Relaxed structures from a DFT study of In on P's site at the P core of the perfect 60° dislocation in InP (F-43m)

They can include metastable forms and reference structures, such as a clean host or a free molecule. Learned potentials proposed many of the starting structures, and made any amorphous part.

The defect in the perfect supercell (In289P287, charge -1, net moment 1 μB), relaxed in r2SCAN:
576
Lattice="21.7031 -20.4618 0 21.7031 20.4618 0 0 0 16.707" pbc="T T T"
P 21.712 -17.897 0.004
In 24.12 -17.047 0.003
P 16.882 -14.484 0.005
P 24.118 -14.49 0.001
In 19.294 -13.638 0.002
In 26.529 -13.638 -0.001
P 12.056 -11.08 0.002
P 19.292 -11.08 0.001
In 14.468 -10.231 0.001
In 21.704 -10.231 -0.001
P 14.468 -7.673 0
In 9.645 -6.819 0.002
In 16.879 -6.823 -0.001
P 9.648 -4.262 0.001
P 31.309 -4.245 0.024
In 4.831 -3.408 0.003
In 12.058 -3.411 0
P 4.828 -0.851 0.003
P 12.059 -0.854 -0.001
P 26.524 -0.852 -0.001
P 41.015 -0.846 0.007
In 0.011 0.006 0.008
In 7.237 0 0.001
In 28.94 0.001 0
P 7.237 2.556 0
P 28.936 2.561 0.001
P 36.176 2.573 0.008
In 9.648 3.407 -0.001
In 31.346 3.423 0.002
In 38.586 3.419 0.004
P 24.114 5.968 -0.001
P 31.345 5.982 0.003
In 26.525 6.823 0
In 33.76 6.823 0.003
P 26.525 9.381 0.001
In 14.486 10.203 0.012
In 21.7 10.233 0
In 28.934 10.237 0.002
P 21.705 12.79 0.003
P 28.937 12.794 0.003
In 16.873 13.639 0.003
In 24.113 13.644 0.004
P 24.127 16.201 0.007
In 19.373 17.054 0.045
P 38.704 -4.27 0.081
In 33.687 -3.253 0.059
P 33.728 -0.717 0.055
In 34.972 -6.803 2.042
In 20.497 -17.053 2.091
P 20.498 -14.494 2.09
P 27.736 -14.49 2.087
In 15.674 -13.637 2.093
In 22.909 -13.642 2.089
P 15.674 -11.08 2.091
P 22.908 -11.084 2.088
P 30.148 -11.079 2.081
In 10.851 -10.229 2.09
In 18.086 -10.231 2.089
In 25.32 -10.231 2.086
P 10.851 -7.671 2.09
P 18.084 -7.674 2.088
P 25.32 -7.674 2.085
P 32.56 -7.667 2.075
In 13.262 -6.821 2.089
In 20.496 -6.824 2.086
In 27.735 -6.82 2.078
P 6.035 -4.259 2.093
P 13.262 -4.264 2.087
P 20.491 -4.267 2.085
P 27.696 -4.263 2.096
P 34.953 -4.24 2.09
In 8.444 -3.409 2.09
In 15.672 -3.413 2.086
In 22.901 -3.411 2.085
In 30.105 -3.408 2.098
In 37.377 -3.415 2.09
P 8.444 -0.852 2.09
P 15.675 -0.856 2.086
P 22.906 -0.854 2.085
P 37.377 -0.852 2.093
P 1.219 -0.849 2.096
P 30.133 -0.844 2.098
In 3.625 0.005 2.093
In 10.854 -0.001 2.088
In 18.087 -0.005 2.084
In 25.319 0 2.085
In 39.789 -0.006 2.09
In 32.526 0.071 2.136
P 3.624 2.562 2.091
P 10.854 2.555 2.088
P 18.089 2.55 2.085
P 25.319 2.558 2.087
P 32.537 2.62 2.116
P 39.79 2.556 2.092
In 6.034 3.415 2.088
In 13.266 3.406 2.087
In 20.498 3.409 2.085
In 27.731 3.413 2.089
In 34.967 3.419 2.094
P 13.266 5.96 2.086
P 20.499 5.966 2.085
P 27.73 5.972 2.089
P 34.965 5.978 2.094
In 8.445 6.827 2.083
In 15.683 6.8 2.092
In 22.909 6.822 2.087
In 30.14 6.829 2.091
P 15.69 9.348 2.098
P 22.909 9.379 2.088
P 30.141 9.387 2.09
In 10.86 10.238 2.074
In 18.091 10.228 2.092
In 25.319 10.233 2.089
P 18.093 12.781 2.092
P 25.322 12.791 2.091
In 20.5 13.638 2.096
In 27.731 13.646 2.091
P 20.555 16.195 2.132
In 22.949 17.054 2.111
P 14.466 12.797 4.149
P 21.704 -17.905 4.179
In 24.115 -17.052 4.178
P 16.879 -14.496 4.18
P 24.116 -14.493 4.177
In 19.29 -13.645 4.178
In 26.528 -13.639 4.175
P 12.055 -11.078 4.18
P 19.29 -11.086 4.177
P 26.529 -11.081 4.173
In 14.467 -10.231 4.179
In 21.702 -10.234 4.176
In 28.943 -10.226 4.17
P 14.467 -7.673 4.178
P 21.701 -7.677 4.175
P 28.94 -7.669 4.169
In 9.647 -6.819 4.178
In 16.878 -6.824 4.176
In 24.113 -6.822 4.173
In 31.356 -6.814 4.164
P 9.651 -4.262 4.178
P 16.874 -4.267 4.174
P 24.095 -4.265 4.177
P 31.345 -4.256 4.17
P 38.584 -4.261 4.191
In 4.84 -3.406 4.188
In 12.061 -3.41 4.176
In 19.284 -3.416 4.17
In 26.504 -3.409 4.181
In 33.766 -3.41 4.183
P 12.06 -0.854 4.176
P 19.291 -0.86 4.171
P 40.996 -0.854 4.183
P 4.831 -0.849 4.181
P 26.515 -0.85 4.178
P 33.752 -0.844 4.186
In 0 -0.003 4.181
In 7.24 0.004 4.179
In 14.471 -0.003 4.175
In 21.701 -0.001 4.172
In 28.927 0.006 4.18
In 36.169 -0.005 4.18
P 7.239 2.561 4.177
P 14.472 2.553 4.175
P 21.703 2.556 4.172
P 28.93 2.566 4.182
P 36.169 2.557 4.183
In 9.65 3.415 4.175
In 16.886 3.399 4.176
In 24.113 3.412 4.173
In 31.333 3.444 4.2
In 38.581 3.405 4.18
P 9.65 5.972 4.173
P 16.889 5.952 4.178
P 24.115 5.969 4.174
P 31.339 5.997 4.189
In 12.063 6.827 4.171
In 19.296 6.817 4.176
In 26.525 6.824 4.176
In 33.758 6.825 4.183
P 12.061 9.383 4.168
P 19.299 9.372 4.18
P 26.526 9.381 4.177
In 14.474 10.239 4.164
In 21.707 10.229 4.18
In 28.935 10.239 4.177
P 21.71 12.785 4.183
P 28.939 12.795 4.178
In 16.881 13.642 4.174
In 24.118 13.641 4.182
P 24.141 16.198 4.199
In 19.293 17.048 4.187
In 34.974 -6.822 6.248
In 20.495 -17.057 6.268
P 20.497 -14.497 6.267
P 27.734 -14.492 6.263
In 15.672 -13.646 6.268
In 22.908 -13.644 6.265
P 15.671 -11.087 6.267
P 22.909 -11.086 6.264
P 30.146 -11.08 6.26
In 10.85 -10.227 6.269
In 18.082 -10.236 6.265
In 25.322 -10.231 6.262
P 10.851 -7.67 6.268
P 18.081 -7.678 6.264
P 25.319 -7.674 6.261
P 32.556 -7.668 6.257
In 13.262 -6.821 6.266
In 20.493 -6.827 6.262
In 27.733 -6.818 6.258
P 6.046 -4.261 6.271
P 13.263 -4.264 6.265
P 20.479 -4.27 6.261
P 27.722 -4.26 6.259
P 34.967 -4.264 6.267
In 8.452 -3.407 6.268
In 15.673 -3.414 6.264
In 22.885 -3.411 6.258
In 30.139 -3.41 6.257
In 37.381 -3.418 6.284
P 1.208 -0.853 6.27
P 15.676 -0.858 6.263
P 22.9 -0.854 6.262
P 37.373 -0.856 6.274
P 8.447 -0.85 6.266
P 30.136 -0.849 6.265
In 3.618 0 6.268
In 10.857 0.003 6.264
In 18.089 -0.013 6.261
In 25.31 0.005 6.263
In 32.552 0.002 6.274
In 39.784 -0.007 6.272
P 18.094 2.541 6.258
P 3.619 2.558 6.266
P 10.856 2.559 6.263
P 25.312 2.562 6.264
P 32.547 2.565 6.271
P 39.787 2.554 6.27
In 6.03 3.413 6.265
In 13.268 3.412 6.261
In 20.501 3.406 6.262
In 27.723 3.418 6.266
In 34.962 3.407 6.272
P 13.267 5.968 6.26
P 20.504 5.962 6.262
P 27.726 5.976 6.267
P 34.962 5.967 6.27
In 8.444 6.825 6.262
In 15.679 6.821 6.257
In 22.912 6.818 6.264
In 30.133 6.843 6.273
P 15.677 9.377 6.253
P 22.916 9.374 6.266
P 30.138 9.397 6.27
In 10.857 10.237 6.258
In 18.088 10.232 6.263
In 25.324 10.231 6.267
P 18.087 12.789 6.266
P 25.328 12.788 6.268
In 20.497 13.64 6.268
In 27.735 13.645 6.268
P 20.499 16.198 6.277
In 22.909 17.051 6.273
P 21.697 -7.679 8.35
P 28.936 -7.672 8.347
In 24.108 -6.825 8.348
P 24.085 -4.267 8.341
P 31.339 -4.259 8.345
In 26.489 -3.409 8.33
P 26.515 -0.85 8.347
In 28.928 0.007 8.349
P 14.472 2.551 8.348
In 16.887 3.393 8.342
In 31.339 3.429 8.35
P 16.893 5.944 8.332
P 9.649 5.969 8.35
In 12.062 6.823 8.349
In 19.297 6.817 8.348
P 12.06 9.378 8.347
P 19.299 9.373 8.348
In 14.474 10.231 8.344
P 14.468 12.787 8.34
P 21.702 -17.907 8.357
In 24.113 -17.053 8.355
P 16.877 -14.499 8.357
P 24.114 -14.495 8.353
In 19.288 -13.647 8.355
In 26.526 -13.641 8.352
P 12.055 -11.082 8.356
P 19.288 -11.089 8.353
P 26.527 -11.084 8.351
In 14.467 -10.233 8.355
In 21.699 -10.236 8.351
In 28.941 -10.229 8.35
P 14.467 -7.675 8.354
In 9.647 -6.819 8.356
In 16.878 -6.825 8.353
In 31.352 -6.818 8.351
P 9.652 -4.262 8.357
P 16.875 -4.268 8.353
P 38.575 -4.263 8.383
In 4.834 -3.407 8.353
In 12.061 -3.411 8.354
In 19.285 -3.416 8.353
In 33.763 -3.417 8.352
P 12.06 -0.854 8.352
P 19.291 -0.86 8.352
P 33.751 -0.852 8.361
P 40.992 -0.856 8.362
P 4.829 -0.85 8.354
In 7.239 0.003 8.353
In 14.471 -0.004 8.35
In 21.7 -0.003 8.352
In 36.167 -0.01 8.367
P 7.238 2.559 8.352
P 21.702 2.554 8.353
P 28.93 2.566 8.351
P 36.167 2.553 8.361
In 9.649 3.413 8.351
In 24.112 3.411 8.355
In 38.579 3.402 8.36
P 24.114 5.968 8.356
P 31.341 5.986 8.353
In 26.523 6.823 8.357
In 33.758 6.821 8.358
P 26.526 9.381 8.358
In 21.707 10.229 8.351
In 28.934 10.24 8.36
P 21.711 12.785 8.352
P 28.938 12.796 8.359
In 16.88 13.641 8.358
In 24.119 13.641 8.354
P 24.132 16.198 8.351
In 19.285 17.045 8.367
In 21.699 20.457 8.359
In 20.492 -17.058 10.446
P 20.494 -14.498 10.443
P 27.734 -14.494 10.439
In 15.672 -13.643 10.445
In 22.905 -13.646 10.441
P 15.672 -11.084 10.443
P 22.903 -11.088 10.439
P 30.145 -11.084 10.438
In 10.85 -10.23 10.445
In 18.084 -10.234 10.442
In 25.315 -10.235 10.438
P 10.851 -7.672 10.444
P 18.083 -7.676 10.441
P 25.311 -7.679 10.436
P 32.555 -7.674 10.438
In 13.263 -6.822 10.443
In 20.495 -6.825 10.44
In 27.724 -6.826 10.436
In 34.972 -6.819 10.44
P 6.034 -4.26 10.444
P 13.263 -4.265 10.443
P 20.49 -4.268 10.44
P 27.669 -4.269 10.415
P 34.941 -4.259 10.446
In 8.444 -3.41 10.443
In 15.673 -3.413 10.441
In 22.901 -3.413 10.439
In 30.067 -3.407 10.394
P 1.214 -0.852 10.444
P 8.443 -0.853 10.442
P 15.675 -0.857 10.44
P 22.906 -0.855 10.44
P 30.131 -0.847 10.432
In 3.621 0.002 10.442
In 10.854 -0.003 10.44
In 18.087 -0.006 10.44
In 25.318 -0.002 10.44
In 32.541 0.034 10.434
P 18.088 2.55 10.438
P 3.621 2.559 10.441
P 10.853 2.553 10.438
P 25.318 2.557 10.442
P 32.542 2.59 10.435
P 39.785 2.552 10.449
In 6.032 3.411 10.44
In 13.265 3.403 10.436
In 20.497 3.409 10.44
In 27.73 3.412 10.444
P 13.266 5.956 10.434
P 20.498 5.965 10.44
P 27.729 5.971 10.444
P 34.964 5.968 10.446
In 8.443 6.822 10.439
In 15.688 6.782 10.418
In 22.908 6.822 10.443
In 30.139 6.829 10.445
P 15.699 9.325 10.398
P 22.909 9.379 10.444
P 30.14 9.386 10.445
In 10.858 10.232 10.441
In 18.091 10.229 10.435
In 25.318 10.233 10.445
P 18.095 12.784 10.44
P 25.322 12.79 10.446
In 20.502 13.638 10.438
In 27.73 13.646 10.446
P 20.531 16.195 10.432
In 22.93 17.052 10.438
In 37.363 -3.422 10.49
P 37.373 -0.86 10.456
In 39.784 -0.01 10.456
In 34.966 3.406 10.453
P 14.516 12.675 12.449
P 21.708 -17.903 12.532
In 24.117 -17.052 12.53
P 16.878 -14.494 12.532
P 24.114 -14.495 12.529
In 19.289 -13.644 12.531
In 26.524 -13.645 12.527
P 12.056 -11.081 12.533
P 19.29 -11.085 12.53
P 26.518 -11.089 12.525
In 14.468 -10.232 12.532
In 21.701 -10.234 12.529
In 28.93 -10.237 12.525
P 14.468 -7.674 12.531
P 21.7 -7.676 12.528
P 28.926 -7.683 12.522
In 9.645 -6.82 12.532
In 16.879 -6.823 12.53
In 24.112 -6.823 12.527
In 31.347 -6.835 12.535
P 9.648 -4.263 12.532
P 16.878 -4.266 12.529
P 24.102 -4.265 12.527
P 31.211 -4.279 12.477
P 38.636 -4.256 12.546
In 4.829 -3.409 12.533
In 12.058 -3.411 12.53
In 19.288 -3.415 12.528
In 26.514 -3.412 12.528
In 33.586 -3.393 12.477
P 4.826 -0.852 12.532
P 12.059 -0.855 12.529
P 19.292 -0.858 12.528
P 26.522 -0.853 12.528
P 41.007 -0.853 12.539
P 33.731 -0.821 12.509
In 0.005 -0.001 12.533
In 7.236 -0.001 12.53
In 14.47 -0.004 12.528
In 21.703 -0.002 12.528
In 28.938 -0.003 12.529
P 36.168 2.545 12.539
P 7.235 2.554 12.529
P 14.47 2.552 12.527
P 21.703 2.556 12.528
P 28.935 2.559 12.53
In 9.646 3.404 12.527
In 16.884 3.401 12.527
In 24.114 3.41 12.53
In 31.344 3.424 12.533
In 38.577 3.406 12.537
P 9.644 5.957 12.526
P 16.884 5.954 12.524
P 24.114 5.968 12.531
P 31.344 5.981 12.533
In 12.057 6.808 12.522
In 19.291 6.82 12.527
In 26.524 6.822 12.532
In 33.76 6.822 12.534
P 12.059 9.357 12.523
P 19.292 9.375 12.529
P 26.525 9.381 12.533
In 14.495 10.152 12.486
In 21.7 10.233 12.531
In 28.934 10.236 12.533
P 21.704 12.79 12.533
P 28.937 12.793 12.533
In 16.88 13.649 12.529
In 24.112 13.642 12.533
P 24.126 16.2 12.532
In 19.325 17.045 12.518
In 36.168 -0.028 12.557
In 34.998 -6.954 14.52
In 20.516 -17.032 14.621
P 20.506 -14.477 14.62
P 27.721 -14.508 14.617
In 15.674 -13.641 14.621
In 22.916 -13.633 14.618
P 15.673 -11.082 14.62
P 22.911 -11.078 14.617
P 30.117 -11.118 14.612
In 10.85 -10.229 14.621
In 18.085 -10.233 14.619
In 25.323 -10.228 14.616
P 10.851 -7.672 14.62
P 18.084 -7.675 14.618
P 25.319 -7.672 14.616
P 32.54 -7.739 14.604
In 13.262 -6.821 14.619
In 20.496 -6.824 14.617
In 27.733 -6.82 14.614
P 6.034 -4.261 14.621
P 13.263 -4.264 14.619
P 20.491 -4.267 14.616
P 27.712 -4.262 14.618
In 34.988 -4.276 14.623
In 8.443 -3.41 14.62
In 15.673 -3.413 14.617
In 22.901 -3.412 14.616
In 30.129 -3.412 14.623
P 1.211 -0.853 14.623
P 8.443 -0.853 14.619
P 15.675 -0.856 14.617
P 22.908 -0.854 14.616
P 30.141 -0.85 14.618
P 37.435 -0.817 14.635
In 3.618 -0.002 14.621
In 10.853 -0.002 14.618
In 18.087 -0.006 14.616
In 25.321 -0.001 14.617
In 32.553 0.016 14.616
In 39.818 0.041 14.627
P 18.089 2.55 14.615
P 3.616 2.554 14.62
P 10.853 2.554 14.617
P 25.32 2.558 14.618
P 32.547 2.578 14.62
P 39.812 2.595 14.625
In 6.025 3.401 14.618
In 13.265 3.406 14.615
In 20.498 3.409 14.616
In 27.732 3.411 14.619
In 34.966 3.411 14.623
P 13.265 5.959 14.614
P 20.497 5.966 14.616
P 27.73 5.97 14.62
P 34.965 5.972 14.622
In 8.429 6.797 14.616
In 15.68 6.807 14.615
In 22.907 6.822 14.618
In 30.14 6.829 14.621
P 15.678 9.356 14.613
P 22.908 9.379 14.619
P 30.14 9.387 14.621
In 10.824 10.19 14.61
In 18.081 10.232 14.616
In 25.317 10.233 14.621
P 18.086 12.787 14.62
P 25.32 12.791 14.622
In 20.493 13.645 14.623
In 27.73 13.644 14.621
P 20.517 16.202 14.625
In 22.921 17.05 14.622
In 37.515 -3.395 14.715
P 26.527 -11.081 16.705
In 28.94 -10.224 16.7
P 21.702 -7.674 16.705
P 28.949 -7.666 16.699
In 24.114 -6.821 16.704
In 31.374 -6.807 16.682
P 16.878 -4.266 16.705
P 24.102 -4.264 16.705
In 19.288 -3.414 16.704
In 26.513 -3.411 16.704
P 19.292 -0.858 16.704
In 14.47 -0.003 16.705
In 21.703 -0.001 16.704
In 36.182 0.008 16.704
P 14.47 2.553 16.704
P 21.703 2.556 16.704
In 16.883 3.402 16.704
In 24.115 3.411 16.705
P 9.647 5.961 16.704
P 16.885 5.955 16.705
In 12.06 6.815 16.704
In 19.292 6.821 16.705
P 12.062 9.366 16.699
P 19.291 9.376 16.705
P 14.478 12.738 16.691
